Relaxed crystal structures

Zr3Bi (Pm-3n), relaxed in r2SCAN:
{"group": "Pm-3n", "cell": {"a": 5.689}, "sites": [["Bi", "2a", 0, 0, 0], ["Zr", "6c", 0.25, 0, 0.5]]}

Zr3Sb (Pm-3n), relaxed in r2SCAN:
{"group": "Pm-3n", "cell": {"a": 5.613}, "sites": [["Sb", "2a", 0, 0, 0], ["Zr", "6c", 0.25, 0, 0.5]]}

Zr7Mo (Im-3m), relaxed in PBE:
{"group": "Im-3m", "cell": {"a": 7.022}, "sites": [["Mo", "2a", 0, 0, 0], ["Zr", "6b", 0, 0.5, 0.5], ["Zr", "8c", 0.25, 0.25, 0.25]]}

KZrS2 (R-3m), relaxed in PBE:
{"group": "R-3m", "cell": {"a": 3.745, "c": 22.416}, "sites": [["K", "3a", 0, 0, 0], ["Zr", "3b", 0, 0, 0.5], ["S", "6c", 0, 0, 0.2337]]}

Zr2RuH (I4/mcm), relaxed in PBE:
{"group": "I4/mcm", "cell": {"a": 6.557, "c": 5.716}, "sites": [["Ru", "4a", 0, 0, 0.25], ["H", "4b", 0, 0.5, 0.25], ["Zr", "8h", 0.1678, 0.6678, 0]]}

Zr6BiSb (Pm-3), relaxed in r2SCAN:
{"group": "Pm-3", "cell": {"a": 5.649}, "sites": [["Sb", "1a", 0, 0, 0], ["Bi", "1b", 0.5, 0.5, 0.5], ["Zr", "6f", 0.2477, 0, 0.5]]}

MgZr2Re (Fm-3m), relaxed in PBE:
{"group": "Fm-3m", "cell": {"a": 6.77}, "sites": [["Re", "4a", 0, 0, 0], ["Mg", "4b", 0.5, 0.5, 0.5], ["Zr", "8c", 0.25, 0.25, 0.25]]}

ZrTi2Ta (C2/m), relaxed in r2SCAN:
{"group": "C2/m", "cell": {"a": 5.808, "b": 9.449, "c": 2.854, "beta": 105.43}, "sites": [["Ta", "2a", 0, 0, 0], ["Zr", "2b", 0, 0.5, 0], ["Ti", "4f", 0.25, 0.25, 0.5]]}

NaZrS2 (P-3m1), relaxed in r2SCAN:
{"group": "P-3m1", "cell": {"a": 3.651, "c": 6.952}, "sites": [["Zr", "1a", 0, 0, 0], ["Na", "1b", 0, 0, 0.5], ["S", "2d", "1/3", "2/3", 0.2233]]}
